Relaxed surfaces of Ga2MgSiN4 (Pmn21)

Miller indices refer to the conventional cell with roughly a = 6.4 Å, b = 5.4 Å, c = 5.1 Å. A slab's termination, or an adsorbate's site, needn't be the most stable one. Unless it was free, the lattice is the bulk crystal's, which may come from another functional.

A (013) slab (28 Ga, 14 Mg, 56 N and 14 Si atoms), relaxed in r2SCAN+rVV10 with the first 41 atoms held:
112
Lattice="6.3931 0 0 0 16.913 0 0 0 25.3908" pbc="T T F"
N 3.197 0.838 10.909
N 3.197 10.247 10.93
Si 3.197 15.994 10.948
Mg 0 16.1 10.962
N 0 1.244 11.102
Si 0 6.802 11.179
Mg 3.197 6.723 11.252
N 1.424 7.752 11.516
N 4.969 7.752 11.516
Ga 1.608 13.475 11.748
Ga 4.785 13.475 11.748
N 1.773 15.408 11.768
N 4.62 15.408 11.768
Ga 1.588 4.197 12.007
Ga 4.805 4.197 12.007
N 0 5.34 12.155
N 3.197 5.118 12.546
N 3.197 12.623 12.525
Si 3.197 10.865 12.564
Mg 0 10.972 12.578
N 0 13.028 12.718
Si 0 1.674 12.795
Mg 3.197 1.595 12.868
N 1.424 2.623 13.132
N 4.969 2.623 13.132
Ga 1.608 8.346 13.364
Ga 4.785 8.346 13.364
N 1.773 10.28 13.384
N 4.62 10.28 13.384
Ga 1.588 15.981 13.623
Ga 4.805 15.981 13.623
N 0 0.211 13.77
N 3.197 7.494 14.14
Si 3.197 5.736 14.179
Mg 0 5.843 14.194
N 3.197 16.903 14.161
N 0 7.9 14.334
Si 0 13.458 14.411
Mg 3.197 13.379 14.484
N 1.424 14.408 14.747
N 4.969 14.408 14.747
N 0 3.834 7.3
Ga 1.5 2.807 7.417
Ga 4.894 2.807 7.417
Si 0 0.128 7.68
N 3.197 3.544 7.671
Mg 0 9.811 7.741
N 3.197 11.137 7.653
N 0 11.735 7.784
Si 3.197 9.569 7.981
Mg 3.197 0.177 8.129
N 1.42 1.073 8.246
N 4.973 1.073 8.246
N 1.736 8.731 8.401
N 4.657 8.731 8.401
Ga 1.648 6.923 8.759
Ga 4.745 6.923 8.759
N 0 15.586 8.839
Ga 1.519 14.488 8.999
Ga 4.874 14.488 8.999
N 3.197 5.965 9.234
N 3.197 15.371 9.214
Si 3.197 4.163 9.283
Mg 0 4.329 9.317
N 0 6.367 9.448
Si 0 11.973 9.428
Mg 3.197 11.884 9.492
N 1.435 12.887 9.912
N 4.958 12.887 9.912
N 1.767 3.64 10.108
N 4.626 3.64 10.108
Ga 1.591 1.686 10.153
Ga 4.803 1.686 10.153
Ga 1.561 9.388 10.472
Ga 4.832 9.388 10.472
N 0 10.488 10.48
N 1.766 5.14 14.944
N 4.627 5.14 14.944
Ga 1.638 3.222 15.008
Ga 4.755 3.222 15.008
Ga 1.569 10.86 15.286
Ga 4.825 10.86 15.286
N 0 11.978 15.347
N 3.197 2.351 15.722
N 3.197 11.728 15.72
Si 3.197 0.588 15.811
N 0 2.707 15.894
Mg 0 0.659 15.965
Si 0 8.228 16.056
Mg 3.197 8.255 16.134
N 1.414 9.23 16.353
N 4.979 9.23 16.353
N 1.79 0.022 16.561
N 4.603 0.022 16.561
Ga 1.653 15.059 16.691
Ga 4.74 15.059 16.691
N 0 6.764 16.911
Ga 1.604 5.74 16.987
Ga 4.789 5.74 16.987
N 3.197 6.637 17.247
N 3.197 14.054 17.211
Si 0 3.506 17.404
Si 3.197 12.327 17.407
N 0 14.523 17.359
Mg 3.197 3.117 17.679
Mg 0 12.596 17.678
N 1.469 4.044 17.895
N 4.925 4.044 17.895
Ga 1.204 9.998 18.13
Ga 5.189 9.998 18.13
N 1.767 11.721 18.124
N 4.626 11.721 18.124

A (013) slab (28 Ga, 14 Mg, 56 N and 14 Si atoms), relaxed in r2SCAN+rVV10 with the first 41 atoms held:
112
Lattice="6.3931 0 0 0 16.913 0 0 0 25.3908" pbc="T T F"
N 3.197 0.838 10.909
N 3.197 10.247 10.93
Si 3.197 15.994 10.948
Mg 0 16.1 10.962
N 0 1.244 11.102
Si 0 6.802 11.179
Mg 3.197 6.723 11.252
N 1.424 7.752 11.516
N 4.969 7.752 11.516
Ga 1.608 13.475 11.748
Ga 4.785 13.475 11.748
N 1.773 15.408 11.768
N 4.62 15.408 11.768
Ga 1.588 4.197 12.007
Ga 4.805 4.197 12.007
N 0 5.34 12.155
N 3.197 5.118 12.546
N 3.197 12.623 12.525
Si 3.197 10.865 12.564
Mg 0 10.972 12.578
N 0 13.028 12.718
Si 0 1.674 12.795
Mg 3.197 1.595 12.868
N 1.424 2.623 13.132
N 4.969 2.623 13.132
Ga 1.608 8.346 13.364
Ga 4.785 8.346 13.364
N 1.773 10.28 13.384
N 4.62 10.28 13.384
Ga 1.588 15.981 13.623
Ga 4.805 15.981 13.623
N 0 0.211 13.77
N 3.197 7.494 14.14
Si 3.197 5.736 14.179
Mg 0 5.843 14.194
N 3.197 16.903 14.161
N 0 7.9 14.334
Si 0 13.458 14.411
Mg 3.197 13.379 14.484
N 1.424 14.408 14.747
N 4.969 14.408 14.747
N 0 3.833 7.3
Ga 1.5 2.808 7.417
Ga 4.893 2.808 7.417
N 3.197 11.132 7.648
Si 0 0.13 7.689
N 3.197 3.544 7.671
Mg 0 9.817 7.745
N 0 11.745 7.784
Si 3.197 9.566 7.979
Mg 3.197 0.179 8.132
N 1.42 1.073 8.246
N 4.973 1.073 8.246
N 1.735 8.731 8.4
N 4.658 8.731 8.4
Ga 1.647 6.924 8.761
Ga 4.746 6.924 8.761
N 0 15.587 8.838
Ga 1.52 14.487 8.998
Ga 4.873 14.487 8.998
N 3.197 5.965 9.234
N 3.197 15.373 9.212
Si 3.197 4.164 9.283
Mg 0 4.329 9.318
N 0 6.366 9.448
Si 0 11.977 9.429
Mg 3.197 11.882 9.488
N 1.436 12.887 9.91
N 4.957 12.887 9.91
N 1.767 3.64 10.107
N 4.626 3.64 10.107
Ga 1.591 1.687 10.155
Ga 4.802 1.687 10.155
Ga 1.561 9.388 10.473
Ga 4.832 9.388 10.473
N 0 10.488 10.475
N 1.767 5.135 14.944
N 4.627 5.135 14.944
Ga 1.641 3.214 15.012
Ga 4.752 3.214 15.012
Ga 1.568 10.879 15.285
Ga 4.825 10.879 15.285
N 0 11.953 15.265
N 3.197 2.332 15.736
Si 3.197 0.56 15.821
N 3.197 11.737 15.762
N 0 2.703 15.896
Mg 0 0.655 15.955
Si 0 8.251 16.055
Mg 3.197 8.273 16.134
N 1.417 9.251 16.353
N 4.976 9.251 16.353
N 1.778 16.897 16.549
N 4.615 16.897 16.549
Ga 1.624 15.013 16.686
Ga 4.769 15.013 16.686
N 0 6.779 16.907
Ga 1.604 5.751 16.98
Ga 4.789 5.751 16.98
N 3.197 6.647 17.237
N 3.197 14.056 17.228
Si 0 3.513 17.4
Si 3.197 12.334 17.452
N 0 14.492 17.461
Mg 3.197 3.133 17.677
N 1.467 4.055 17.891
N 4.926 4.055 17.891
Ga 1.197 10.043 18.11
Ga 5.196 10.043 18.11
N 1.777 11.762 18.24
N 4.616 11.762 18.24
Mg 0 12.724 18.295

A (102) slab (20 Ga, 10 Mg, 40 N and 10 Si atoms), relaxed in r2SCAN+rVV10 with the first 28 atoms held:
80
Lattice="5.3772 0 0 0 13.759 0 0 0 26.1189" pbc="T T F"
N 3.613 7.984 11.191
N 1.764 1.429 11.32
Si 0.959 2.976 11.282
Mg 4.515 9.839 11.325
N 4.648 2.795 11.739
Ga 3.602 4.45 11.875
Ga 1.775 11.348 11.883
N 1.058 9.561 12.023
N 1.764 4.075 12.372
Mg 0.862 5.93 12.506
N 3.613 11.279 12.501
Si 4.418 12.826 12.463
N 0.729 12.645 12.919
Ga 1.775 0.541 13.056
Ga 3.602 7.439 13.063
N 4.319 5.652 13.204
N 3.613 0.166 13.552
Si 0.959 8.917 13.644
Mg 4.515 2.021 13.686
N 1.764 7.37 13.681
N 4.648 8.736 14.1
Ga 1.775 3.53 14.244
Ga 3.602 10.391 14.236
N 1.058 1.743 14.384
N 1.764 10.016 14.733
Si 4.418 5.008 14.824
N 3.613 3.461 14.862
Mg 0.862 11.871 14.867
N 1.112 11.368 7.237
Ga 1.727 13.015 7.41
N 0.992 5.483 7.747
Mg 0.801 7.483 7.828
N 3.533 13.336 7.842
N 0.761 0.862 8.08
Si 4.436 0.929 8.054
Ga 1.819 2.418 8.515
N 4.294 7.574 8.483
N 3.707 2.331 8.643
Mg 4.79 4.331 8.639
Ga 3.551 9.221 8.631
Si 0.94 10.76 8.787
N 1.682 9.162 8.906
Ga 1.82 5.382 9.435
N 4.628 10.615 9.364
Ga 3.605 12.218 9.468
N 1.053 3.575 9.706
N 1.765 11.847 9.986
N 3.637 5.321 10.101
Si 4.415 6.896 10.055
Mg 0.896 13.67 10.247
N 0.725 6.677 10.57
Ga 1.739 8.312 10.702
Ga 3.619 1.546 10.777
N 4.312 13.493 10.804
N 0.73 4.817 15.249
Ga 1.795 6.402 15.392
Ga 3.644 13.399 15.414
N 4.32 11.6 15.546
N 3.614 6.099 15.93
Mg 4.457 7.949 16.008
N 1.767 13.273 16.028
Si 0.999 1.103 16.064
N 4.671 0.956 16.439
Ga 3.664 2.712 16.602
Ga 1.68 9.467 16.617
N 1.032 7.682 16.726
N 1.945 1.976 17.225
N 3.543 9.505 17.234
Si 4.366 11.107 17.239
Ga 1.822 12.139 17.598
N 0.633 10.739 17.655
Mg 0.974 3.71 17.823
Ga 3.574 5.392 17.863
Mg 3.462 0.566 18.035
N 4.377 3.726 17.984
Si 0.786 6.707 18.102
N 3.553 12.273 18.217
N 1.792 5.49 18.464
N 4.623 6.87 18.764
Ga 3.86 8.523 18.798
